Relaxed structures from a DFT study of H2S adsorbed on Mo(110), with half a layer of O in threefold hollows (2×1)

They can include metastable forms and reference structures, such as a clean host or a free molecule. Learned potentials proposed many of the starting structures, and made any amorphous part.

A slab (H2Mo64O8S), relaxed in r2SCAN+rVV10 with the first 32 atoms held:
75
Lattice="10.8912 0 0 -3.6304 10.2683 0 0 0 25" pbc="T T F"
Mo 0.908 1.284 5
Mo 3.63 1.284 5
Mo 6.353 1.284 5
Mo 9.076 1.284 5
Mo 0 3.851 5
Mo 2.723 3.851 5
Mo 5.446 3.851 5
Mo 8.168 3.851 5
Mo -0.908 6.418 5
Mo 1.815 6.418 5
Mo 4.538 6.418 5
Mo 7.261 6.418 5
Mo -1.815 8.985 5
Mo 0.908 8.985 5
Mo 3.63 8.985 5
Mo 6.353 8.985 5
Mo 0 0 7.223
Mo 2.723 0 7.223
Mo 5.446 0 7.223
Mo 8.168 0 7.223
Mo -0.908 2.567 7.223
Mo 1.815 2.567 7.223
Mo 4.538 2.567 7.223
Mo 7.261 2.567 7.223
Mo -1.815 5.134 7.223
Mo 0.908 5.134 7.223
Mo 3.63 5.134 7.223
Mo 6.353 5.134 7.223
Mo -2.723 7.701 7.223
Mo 0 7.701 7.223
Mo 2.723 7.701 7.223
Mo 5.446 7.701 7.223
Mo 3.609 1.299 9.432
Mo 9.058 1.296 9.429
Mo 2.704 3.864 9.43
Mo 8.157 3.867 9.439
Mo 1.798 6.433 9.425
Mo 7.256 6.424 9.439
Mo 0.891 9.009 9.424
Mo 6.331 9.002 9.423
Mo 0.898 1.291 9.488
Mo 6.349 1.292 9.481
Mo -0.018 3.871 9.494
Mo 5.439 3.856 9.482
Mo -0.904 6.429 9.482
Mo 4.534 6.424 9.479
Mo -1.821 8.995 9.479
Mo 3.623 8.992 9.483
Mo 5.33 0.078 11.63
Mo 10.778 0.076 11.636
Mo 4.417 2.641 11.632
Mo 9.867 2.647 11.631
Mo 3.505 5.219 11.629
Mo 2.62 7.779 11.623
Mo 8.059 7.796 11.6
Mo 1.826 2.533 11.701
Mo 7.263 2.524 11.686
Mo 0.923 5.104 11.691
Mo 6.344 5.103 11.667
Mo 8.943 5.169 11.742
Mo 0.016 7.668 11.68
Mo 5.462 7.67 11.691
Mo -0.894 10.236 11.702
Mo 4.556 10.234 11.697
O 1.293 0.906 12.819
O 6.745 0.903 12.811
O 0.399 3.476 12.821
O 5.84 3.466 12.817
O 4.947 6.041 12.817
O -1.419 8.599 12.811
O 4.027 8.61 12.812
O -0.408 6.085 12.85
S 8.289 5.077 14.286
H 6.953 4.972 14.458
H 8.324 6.382 14.624

A slab (H2Mo64O8S), relaxed in r2SCAN+rVV10 with the first 32 atoms held:
75
Lattice="10.8912 0 0 -3.6304 10.2683 0 0 0 25" pbc="T T F"
Mo 0.908 1.284 5
Mo 3.63 1.284 5
Mo 6.353 1.284 5
Mo 9.076 1.284 5
Mo 0 3.851 5
Mo 2.723 3.851 5
Mo 5.446 3.851 5
Mo 8.168 3.851 5
Mo -0.908 6.418 5
Mo 1.815 6.418 5
Mo 4.538 6.418 5
Mo 7.261 6.418 5
Mo -1.815 8.985 5
Mo 0.908 8.985 5
Mo 3.63 8.985 5
Mo 6.353 8.985 5
Mo 0 0 7.223
Mo 2.723 0 7.223
Mo 5.446 0 7.223
Mo 8.168 0 7.223
Mo -0.908 2.567 7.223
Mo 1.815 2.567 7.223
Mo 4.538 2.567 7.223
Mo 7.261 2.567 7.223
Mo -1.815 5.134 7.223
Mo 0.908 5.134 7.223
Mo 3.63 5.134 7.223
Mo 6.353 5.134 7.223
Mo -2.723 7.701 7.223
Mo 0 7.701 7.223
Mo 2.723 7.701 7.223
Mo 5.446 7.701 7.223
Mo 3.613 1.298 9.425
Mo 9.071 1.29 9.439
Mo 2.706 3.875 9.424
Mo 8.147 3.867 9.424
Mo 1.794 6.433 9.432
Mo 7.243 6.43 9.429
Mo 0.888 8.998 9.43
Mo 6.342 9.002 9.439
Mo 0.911 1.295 9.482
Mo 6.349 1.29 9.479
Mo -0.006 3.861 9.479
Mo 5.438 3.858 9.483
Mo -0.917 6.426 9.488
Mo 4.534 6.426 9.481
Mo -1.833 9.005 9.493
Mo 3.625 8.991 9.482
Mo 5.32 0.085 11.629
Mo 4.436 2.645 11.623
Mo 9.875 2.661 11.599
Mo 3.515 5.212 11.63
Mo 8.963 5.21 11.636
Mo 2.601 7.775 11.632
Mo 8.052 7.781 11.631
Mo 10.759 0.035 11.744
Mo 1.832 2.534 11.68
Mo 7.277 2.536 11.691
Mo 0.921 5.102 11.702
Mo 6.372 5.1 11.697
Mo 0.01 7.668 11.701
Mo 5.448 7.658 11.686
Mo -0.892 10.239 11.69
Mo 4.527 10.236 11.667
O 6.763 0.906 12.816
O 0.396 3.465 12.81
O 5.842 3.476 12.813
O -0.523 6.041 12.819
O 4.929 6.037 12.811
O -1.416 8.61 12.821
O 4.024 8.6 12.817
O 1.409 0.952 12.851
S 6.482 10.214 14.288
H 5.147 10.108 14.469
H 10.147 1.253 14.62

A slab (H2Mo64O8S), relaxed in r2SCAN+rVV10 with the first 32 atoms held:
75
Lattice="10.8912 0 0 -3.6304 10.2683 0 0 0 25" pbc="T T F"
Mo 0.908 1.284 5
Mo 3.63 1.284 5
Mo 6.353 1.284 5
Mo 9.076 1.284 5
Mo 0 3.851 5
Mo 2.723 3.851 5
Mo 5.446 3.851 5
Mo 8.168 3.851 5
Mo -0.908 6.418 5
Mo 1.815 6.418 5
Mo 4.538 6.418 5
Mo 7.261 6.418 5
Mo -1.815 8.985 5
Mo 0.908 8.985 5
Mo 3.63 8.985 5
Mo 6.353 8.985 5
Mo 0 0 7.223
Mo 2.723 0 7.223
Mo 5.446 0 7.223
Mo 8.168 0 7.223
Mo -0.908 2.567 7.223
Mo 1.815 2.567 7.223
Mo 4.538 2.567 7.223
Mo 7.261 2.567 7.223
Mo -1.815 5.134 7.223
Mo 0.908 5.134 7.223
Mo 3.63 5.134 7.223
Mo 6.353 5.134 7.223
Mo -2.723 7.701 7.223
Mo 0 7.701 7.223
Mo 2.723 7.701 7.223
Mo 5.446 7.701 7.223
Mo 3.615 1.298 9.429
Mo 9.054 1.294 9.428
Mo 2.704 3.869 9.441
Mo 8.15 3.863 9.427
Mo 1.798 6.426 9.443
Mo 7.244 6.431 9.429
Mo 0.886 9.002 9.421
Mo 6.336 9.006 9.427
Mo 0.905 1.292 9.48
Mo 6.347 1.292 9.486
Mo -0.01 3.854 9.477
Mo 5.432 3.868 9.493
Mo -0.905 6.419 9.485
Mo 4.539 6.428 9.486
Mo -1.822 8.992 9.482
Mo 3.625 8.993 9.476
Mo 5.339 0.079 11.637
Mo 10.781 0.078 11.632
Mo 4.434 2.645 11.635
Mo 9.872 2.652 11.621
Mo 8.972 5.219 11.629
Mo 2.615 7.82 11.599
Mo 8.065 7.784 11.625
Mo 1.82 2.523 11.681
Mo 7.277 2.536 11.698
Mo 0.948 5.128 11.749
Mo 6.38 5.104 11.698
Mo 3.528 5.184 11.664
Mo 0.013 7.677 11.691
Mo 5.465 7.664 11.691
Mo -0.886 10.239 11.694
Mo 4.558 10.238 11.701
O 1.309 0.905 12.811
O 6.749 0.91 12.818
O 0.387 3.431 12.824
O 5.85 3.478 12.824
O -0.527 6.061 12.823
O 4.991 6.054 12.844
O -1.417 8.62 12.811
O 4.039 8.603 12.815
S 2.182 5.381 14.222
H 3.498 5.705 14.297
H 2.377 4.102 14.615

A slab (H2Mo64O8S), relaxed in r2SCAN+rVV10 with the first 32 atoms held:
75
Lattice="10.8912 0 0 -3.6304 10.2683 0 0 0 25" pbc="T T F"
Mo 0.908 1.284 5
Mo 3.63 1.284 5
Mo 6.353 1.284 5
Mo 9.076 1.284 5
Mo 0 3.851 5
Mo 2.723 3.851 5
Mo 5.446 3.851 5
Mo 8.168 3.851 5
Mo -0.908 6.418 5
Mo 1.815 6.418 5
Mo 4.538 6.418 5
Mo 7.261 6.418 5
Mo -1.815 8.985 5
Mo 0.908 8.985 5
Mo 3.63 8.985 5
Mo 6.353 8.985 5
Mo 0 0 7.223
Mo 2.723 0 7.223
Mo 5.446 0 7.223
Mo 8.168 0 7.223
Mo -0.908 2.567 7.223
Mo 1.815 2.567 7.223
Mo 4.538 2.567 7.223
Mo 7.261 2.567 7.223
Mo -1.815 5.134 7.223
Mo 0.908 5.134 7.223
Mo 3.63 5.134 7.223
Mo 6.353 5.134 7.223
Mo -2.723 7.701 7.223
Mo 0 7.701 7.223
Mo 2.723 7.701 7.223
Mo 5.446 7.701 7.223
Mo 3.619 1.296 9.449
Mo 9.06 1.296 9.41
Mo 8.15 3.864 9.412
Mo 1.806 6.431 9.437
Mo 7.241 6.437 9.42
Mo 0.886 9.003 9.428
Mo 6.334 9.009 9.417
Mo 0.905 1.287 9.477
Mo 6.337 1.295 9.491
Mo -0.001 3.856 9.47
Mo 2.722 3.864 9.463
Mo 5.424 3.871 9.51
Mo -0.921 6.43 9.473
Mo 4.537 6.438 9.476
Mo -1.822 8.991 9.479
Mo 3.626 8.998 9.476
Mo 5.333 0.084 11.648
Mo 10.767 0.072 11.62
Mo 9.86 2.65 11.601
Mo 8.949 5.217 11.613
Mo 2.593 7.788 11.634
Mo 8.05 7.781 11.625
Mo 1.785 2.528 11.695
Mo 7.293 2.523 11.672
Mo 4.449 2.621 11.739
Mo 0.847 5.105 11.667
Mo 6.362 5.103 11.675
Mo 3.49 5.194 11.747
Mo -0.005 7.685 11.689
Mo 5.449 7.659 11.674
Mo -0.905 10.242 11.7
Mo 4.545 10.22 11.687
O 1.269 0.881 12.811
O 6.749 0.9 12.813
O 0.345 3.47 12.803
O 6.005 3.478 12.844
O -0.544 6.063 12.805
O 5.055 6.08 12.848
H 2.308 6.198 12.769
O -1.441 8.617 12.808
O 4.035 8.612 12.809
S 3.294 3.624 13.686
H 4.432 3.7 14.427

A slab (H2Mo64O8S), relaxed in rev-vdW-DF2 with the first 32 atoms held:
75
Lattice="10.9054 0 0 -3.6351 10.2817 0 0 0 25.0325" pbc="T T F"
Mo 0.909 1.286 5.006
Mo 3.635 1.286 5.006
Mo 6.361 1.286 5.006
Mo 9.088 1.286 5.006
Mo 0 3.856 5.006
Mo 2.727 3.856 5.006
Mo 5.453 3.856 5.006
Mo 8.179 3.856 5.006
Mo -0.909 6.426 5.006
Mo 1.817 6.426 5.006
Mo 4.544 6.426 5.006
Mo 7.27 6.426 5.006
Mo -1.817 8.997 5.006
Mo 0.909 8.997 5.006
Mo 3.635 8.997 5.006
Mo 6.361 8.997 5.006
Mo 0 0 7.232
Mo 2.727 0 7.232
Mo 5.453 0 7.232
Mo 8.179 0 7.232
Mo -0.909 2.57 7.232
Mo 1.817 2.57 7.232
Mo 4.544 2.57 7.232
Mo 7.27 2.57 7.232
Mo -1.817 5.141 7.232
Mo 0.909 5.141 7.232
Mo 3.635 5.141 7.232
Mo 6.361 5.141 7.232
Mo -2.727 7.711 7.232
Mo 0 7.711 7.232
Mo 2.727 7.711 7.232
Mo 5.453 7.711 7.232
Mo 3.612 1.301 9.442
Mo 9.068 1.298 9.44
Mo 2.705 3.869 9.44
Mo 8.166 3.874 9.45
Mo 1.799 6.442 9.436
Mo 7.265 6.433 9.45
Mo 0.89 9.023 9.434
Mo 6.339 9.014 9.435
Mo 0.897 1.293 9.5
Mo 6.356 1.294 9.493
Mo -0.019 3.876 9.505
Mo 5.445 3.861 9.493
Mo -0.908 6.437 9.493
Mo 4.538 6.433 9.492
Mo -1.825 9.008 9.491
Mo 3.627 9.004 9.495
Mo 5.334 0.084 11.645
Mo 4.418 2.652 11.647
Mo 9.877 2.656 11.647
Mo 3.506 5.23 11.645
Mo 2.619 7.799 11.638
Mo 8.068 7.808 11.619
Mo 10.788 0.083 11.652
Mo 1.82 2.544 11.71
Mo 7.264 2.534 11.696
Mo 0.914 5.118 11.7
Mo 6.341 5.113 11.677
Mo 0.009 7.686 11.688
Mo 5.463 7.686 11.703
Mo -0.904 10.257 11.711
Mo 4.554 10.255 11.707
Mo 8.946 5.18 11.76
O 1.299 0.911 12.842
O 6.757 0.908 12.836
O 0.404 3.484 12.845
O 5.85 3.476 12.842
O 4.952 6.052 12.839
O -1.418 8.616 12.833
O 4.037 8.625 12.836
O -0.405 6.102 12.872
S 8.376 5.006 14.32
H 7.042 4.799 14.502
H 8.306 6.317 14.68

A slab (H2Mo64O8S), relaxed in vdW-DF2 with the first 32 atoms held:
75
Lattice="11.1831 0 0 -3.7277 10.5435 0 0 0 25.67" pbc="T T F"
Mo 0.932 1.318 5.134
Mo 3.727 1.318 5.134
Mo 6.523 1.318 5.134
Mo 9.319 1.318 5.134
Mo 0 3.954 5.134
Mo 2.796 3.954 5.134
Mo 5.592 3.954 5.134
Mo 8.387 3.954 5.134
Mo -0.932 6.59 5.134
Mo 1.864 6.59 5.134
Mo 4.66 6.59 5.134
Mo 7.456 6.59 5.134
Mo -1.864 9.226 5.134
Mo 0.932 9.226 5.134
Mo 3.727 9.226 5.134
Mo 6.523 9.226 5.134
Mo 0 0 7.417
Mo 2.796 0 7.417
Mo 5.592 0 7.417
Mo 8.387 0 7.417
Mo -0.932 2.636 7.417
Mo 1.864 2.636 7.417
Mo 4.66 2.636 7.417
Mo 7.456 2.636 7.417
Mo -1.864 5.272 7.417
Mo 0.932 5.272 7.417
Mo 3.727 5.272 7.417
Mo 6.523 5.272 7.417
Mo -2.796 7.907 7.417
Mo 0 7.907 7.417
Mo 2.796 7.907 7.417
Mo 5.592 7.907 7.417
Mo 0.925 1.326 9.743
Mo 3.705 1.336 9.684
Mo 6.523 1.328 9.736
Mo 9.299 1.331 9.68
Mo -0.015 3.974 9.747
Mo 2.774 3.969 9.681
Mo 5.588 3.96 9.737
Mo 8.374 3.976 9.692
Mo -0.93 6.599 9.743
Mo 1.845 6.607 9.677
Mo 4.657 6.597 9.735
Mo 7.451 6.598 9.69
Mo -1.867 9.238 9.735
Mo 3.723 9.233 9.738
Mo 6.5 9.244 9.677
Mo 0.912 9.253 9.674
Mo 5.455 0.083 11.943
Mo 4.516 2.718 11.947
Mo 10.111 2.719 11.938
Mo 3.58 5.357 11.944
Mo 2.671 7.997 11.934
Mo 8.258 8.003 11.919
Mo 11.05 0.079 11.95
Mo 1.886 2.594 12.015
Mo 7.468 2.583 11.998
Mo 0.959 5.235 12.002
Mo 6.521 5.226 11.977
Mo 0.031 7.87 11.992
Mo 5.622 7.867 12.006
Mo -0.905 10.505 12.016
Mo 4.69 10.501 12.012
Mo 9.153 5.308 12.062
O 1.328 0.921 13.14
O 6.926 0.917 13.133
O 0.408 3.56 13.139
O 6.001 3.554 13.139
O 5.077 6.191 13.133
O -1.457 8.823 13.131
O 4.138 8.83 13.134
O -0.423 6.248 13.162
S 8.672 5.08 14.847
H 7.342 4.942 15.059
H 8.677 6.391 15.177

A slab (H2Mo64O8S), relaxed in RPBE with the first 32 atoms held:
75
Lattice="10.9969 0 0 -3.6656 10.3679 0 0 0 25.2425" pbc="T T F"
Mo 0.917 1.297 5.048
Mo 3.665 1.297 5.048
Mo 6.415 1.297 5.048
Mo 9.164 1.297 5.048
Mo 0 3.888 5.048
Mo 2.749 3.888 5.048
Mo 5.499 3.888 5.048
Mo 8.247 3.888 5.048
Mo -0.917 6.48 5.048
Mo 1.833 6.48 5.048
Mo 4.582 6.48 5.048
Mo 7.331 6.48 5.048
Mo -1.833 9.072 5.048
Mo 0.917 9.072 5.048
Mo 3.665 9.072 5.048
Mo 6.415 9.072 5.048
Mo 0 0 7.293
Mo 2.749 0 7.293
Mo 5.499 0 7.293
Mo 8.247 0 7.293
Mo -0.917 2.592 7.293
Mo 1.833 2.592 7.293
Mo 4.582 2.592 7.293
Mo 7.331 2.592 7.293
Mo -1.833 5.184 7.293
Mo 0.917 5.184 7.293
Mo 3.665 5.184 7.293
Mo 6.415 5.184 7.293
Mo -2.749 7.776 7.293
Mo 0 7.776 7.293
Mo 2.749 7.776 7.293
Mo 5.499 7.776 7.293
Mo 3.643 1.313 9.521
Mo 9.144 1.31 9.522
Mo 2.727 3.902 9.519
Mo 8.234 3.909 9.535
Mo 1.813 6.497 9.515
Mo 7.327 6.486 9.534
Mo 0.897 9.098 9.514
Mo 6.393 9.089 9.517
Mo 0.906 1.304 9.579
Mo 6.411 1.306 9.573
Mo -0.018 3.908 9.585
Mo 5.491 3.895 9.574
Mo -0.917 6.49 9.58
Mo 4.577 6.487 9.571
Mo -1.839 9.083 9.571
Mo 3.659 9.08 9.574
Mo 5.381 0.086 11.735
Mo 10.882 0.082 11.743
Mo 4.457 2.673 11.736
Mo 9.96 2.682 11.736
Mo 3.537 5.274 11.733
Mo 2.645 7.866 11.728
Mo 8.139 7.874 11.714
Mo 1.836 2.559 11.806
Mo 7.324 2.55 11.795
Mo 6.397 5.148 11.781
Mo 0.925 5.157 11.794
Mo 0.012 7.748 11.786
Mo 5.509 7.745 11.8
Mo -0.911 10.338 11.807
Mo 4.593 10.335 11.805
Mo 9.02 5.222 11.874
O 1.312 0.911 12.947
O 6.818 0.907 12.942
O 0.417 3.507 12.948
O 5.897 3.495 12.947
O 4.996 6.095 12.942
O -1.423 8.685 12.939
O 4.075 8.69 12.942
O -0.394 6.154 12.977
S 8.508 5.003 14.557
H 7.182 4.817 14.771
H 8.461 6.306 14.931

A slab (H2Mo64O8S), relaxed in rev-vdW-DF2 with the first 32 atoms held:
75
Lattice="10.9054 0 0 -3.6351 10.2817 0 0 0 25.0325" pbc="T T F"
Mo 0.909 1.286 5.006
Mo 3.635 1.286 5.006
Mo 6.361 1.286 5.006
Mo 9.088 1.286 5.006
Mo 0 3.856 5.006
Mo 2.727 3.856 5.006
Mo 5.453 3.856 5.006
Mo 8.179 3.856 5.006
Mo -0.909 6.426 5.006
Mo 1.817 6.426 5.006
Mo 4.544 6.426 5.006
Mo 7.27 6.426 5.006
Mo -1.817 8.997 5.006
Mo 0.909 8.997 5.006
Mo 3.635 8.997 5.006
Mo 6.361 8.997 5.006
Mo 0 0 7.232
Mo 2.727 0 7.232
Mo 5.453 0 7.232
Mo 8.179 0 7.232
Mo -0.909 2.57 7.232
Mo 1.817 2.57 7.232
Mo 4.544 2.57 7.232
Mo 7.27 2.57 7.232
Mo -1.817 5.141 7.232
Mo 0.909 5.141 7.232
Mo 3.635 5.141 7.232
Mo 6.361 5.141 7.232
Mo -2.727 7.711 7.232
Mo 0 7.711 7.232
Mo 2.727 7.711 7.232
Mo 5.453 7.711 7.232
Mo 9.069 1.298 9.421
Mo 8.158 3.87 9.423
Mo 1.808 6.44 9.449
Mo 7.248 6.447 9.431
Mo 0.886 9.016 9.44
Mo 6.341 9.024 9.428
Mo 0.906 1.29 9.489
Mo 3.624 1.298 9.46
Mo 6.342 1.297 9.503
Mo -0.004 3.86 9.48
Mo 2.726 3.871 9.474
Mo 5.428 3.877 9.521
Mo -0.922 6.438 9.486
Mo 4.541 6.446 9.486
Mo -1.826 9.003 9.492
Mo 3.629 9.009 9.487
Mo 10.777 0.078 11.636
Mo 9.868 2.662 11.617
Mo 8.956 5.232 11.628
Mo 2.592 7.806 11.649
Mo 8.056 7.799 11.639
Mo 5.336 0.092 11.666
Mo 1.774 2.536 11.694
Mo 7.297 2.534 11.681
Mo 0.843 5.119 11.679
Mo 6.361 5.116 11.684
Mo -0.013 7.701 11.701
Mo 5.446 7.675 11.683
Mo 4.542 10.24 11.696
Mo -0.913 10.263 11.711
Mo 4.453 2.627 11.761
Mo 3.495 5.198 11.763
O 1.275 0.891 12.832
O 6.766 0.906 12.837
O 0.351 3.477 12.827
O -0.544 6.071 12.83
H 2.299 6.198 12.784
O -1.441 8.631 12.832
O 4.044 8.627 12.833
O 6.018 3.489 12.869
O 5.058 6.093 12.871
S 3.318 3.64 13.717
H 4.477 3.814 14.436

A slab (H2Mo64O8S), relaxed in vdW-DF2 with the first 32 atoms held:
75
Lattice="11.1831 0 0 -3.7277 10.5435 0 0 0 25.67" pbc="T T F"
Mo 0.932 1.318 5.134
Mo 3.727 1.318 5.134
Mo 6.523 1.318 5.134
Mo 9.319 1.318 5.134
Mo 0 3.954 5.134
Mo 2.796 3.954 5.134
Mo 5.592 3.954 5.134
Mo 8.387 3.954 5.134
Mo -0.932 6.59 5.134
Mo 1.864 6.59 5.134
Mo 4.66 6.59 5.134
Mo 7.456 6.59 5.134
Mo -1.864 9.226 5.134
Mo 0.932 9.226 5.134
Mo 3.727 9.226 5.134
Mo 6.523 9.226 5.134
Mo 0 0 7.417
Mo 2.796 0 7.417
Mo 5.592 0 7.417
Mo 8.387 0 7.417
Mo -0.932 2.636 7.417
Mo 1.864 2.636 7.417
Mo 4.66 2.636 7.417
Mo 7.456 2.636 7.417
Mo -1.864 5.272 7.417
Mo 0.932 5.272 7.417
Mo 3.727 5.272 7.417
Mo 6.523 5.272 7.417
Mo -2.796 7.907 7.417
Mo 0 7.907 7.417
Mo 2.796 7.907 7.417
Mo 5.592 7.907 7.417
Mo 0.935 1.325 9.733
Mo 3.721 1.331 9.702
Mo 9.301 1.334 9.661
Mo -0.001 3.963 9.723
Mo 2.805 3.97 9.716
Mo 8.368 3.969 9.663
Mo -0.943 6.602 9.725
Mo 1.858 6.604 9.691
Mo 4.659 6.613 9.736
Mo 7.434 6.612 9.668
Mo -1.869 9.232 9.734
Mo 0.909 9.245 9.681
Mo 3.725 9.242 9.732
Mo 6.503 9.257 9.668
Mo 6.503 1.332 9.75
Mo 5.567 3.976 9.77
Mo 11.033 0.072 11.935
Mo 10.099 2.719 11.917
Mo 9.171 5.363 11.919
Mo 8.247 7.994 11.933
Mo 5.458 0.087 11.965
Mo 1.824 2.574 11.968
Mo 7.498 2.585 11.981
Mo 0.884 5.224 11.972
Mo 6.546 5.238 11.98
Mo 0.007 7.882 12
Mo 5.606 7.861 11.985
Mo 2.64 7.991 11.954
Mo -0.915 10.509 12.015
Mo 4.676 10.488 12.001
Mo 4.535 2.696 12.094
Mo 3.56 5.308 12.08
O 1.304 0.901 13.124
O 6.926 0.916 13.134
O 0.368 3.541 13.117
O -0.551 6.206 13.119
H 2.429 6.387 13.118
O -1.48 8.834 13.126
O 4.146 8.838 13.129
O 6.187 3.575 13.165
O 5.203 6.243 13.164
S 3.471 3.753 14.165
H 4.64 4.054 14.793

A slab (H2Mo64O8S), relaxed in RPBE with the first 32 atoms held:
75
Lattice="10.9969 0 0 -3.6656 10.3679 0 0 0 25.2425" pbc="T T F"
Mo 0.917 1.297 5.048
Mo 3.665 1.297 5.048
Mo 6.415 1.297 5.048
Mo 9.164 1.297 5.048
Mo 0 3.888 5.048
Mo 2.749 3.888 5.048
Mo 5.499 3.888 5.048
Mo 8.247 3.888 5.048
Mo -0.917 6.48 5.048
Mo 1.833 6.48 5.048
Mo 4.582 6.48 5.048
Mo 7.331 6.48 5.048
Mo -1.833 9.072 5.048
Mo 0.917 9.072 5.048
Mo 3.665 9.072 5.048
Mo 6.415 9.072 5.048
Mo 0 0 7.293
Mo 2.749 0 7.293
Mo 5.499 0 7.293
Mo 8.247 0 7.293
Mo -0.917 2.592 7.293
Mo 1.833 2.592 7.293
Mo 4.582 2.592 7.293
Mo 7.331 2.592 7.293
Mo -1.833 5.184 7.293
Mo 0.917 5.184 7.293
Mo 3.665 5.184 7.293
Mo 6.415 5.184 7.293
Mo -2.749 7.776 7.293
Mo 0 7.776 7.293
Mo 2.749 7.776 7.293
Mo 5.499 7.776 7.293
Mo 3.655 1.31 9.543
Mo 9.145 1.309 9.5
Mo 8.227 3.903 9.502
Mo 1.825 6.492 9.531
Mo 7.31 6.502 9.51
Mo 0.893 9.091 9.521
Mo 6.394 9.101 9.508
Mo 0.915 1.302 9.57
Mo 6.394 1.309 9.585
Mo -0.003 3.894 9.559
Mo 2.751 3.902 9.559
Mo 5.474 3.91 9.604
Mo -0.929 6.492 9.565
Mo 4.581 6.501 9.568
Mo -1.84 9.079 9.572
Mo 3.659 9.085 9.568
Mo 10.868 0.078 11.727
Mo 9.95 2.685 11.706
Mo 9.037 5.277 11.717
Mo 2.617 7.866 11.743
Mo 8.128 7.866 11.729
Mo 5.383 0.092 11.757
Mo 1.785 2.546 11.79
Mo 7.358 2.551 11.777
Mo 0.853 5.153 11.78
Mo 6.42 5.159 11.78
Mo 5.495 7.737 11.778
Mo -0.011 7.759 11.798
Mo -0.919 10.342 11.809
Mo 4.58 10.32 11.793
Mo 4.489 2.658 11.877
Mo 3.527 5.232 11.866
O 1.286 0.888 12.938
O 6.822 0.905 12.941
O 0.355 3.491 12.931
O -0.544 6.112 12.935
H 2.328 6.243 12.87
O -1.447 8.695 12.938
O 4.083 8.694 12.938
O 6.09 3.52 12.978
O 5.118 6.147 12.976
S 3.372 3.68 13.856
H 4.51 3.908 14.584
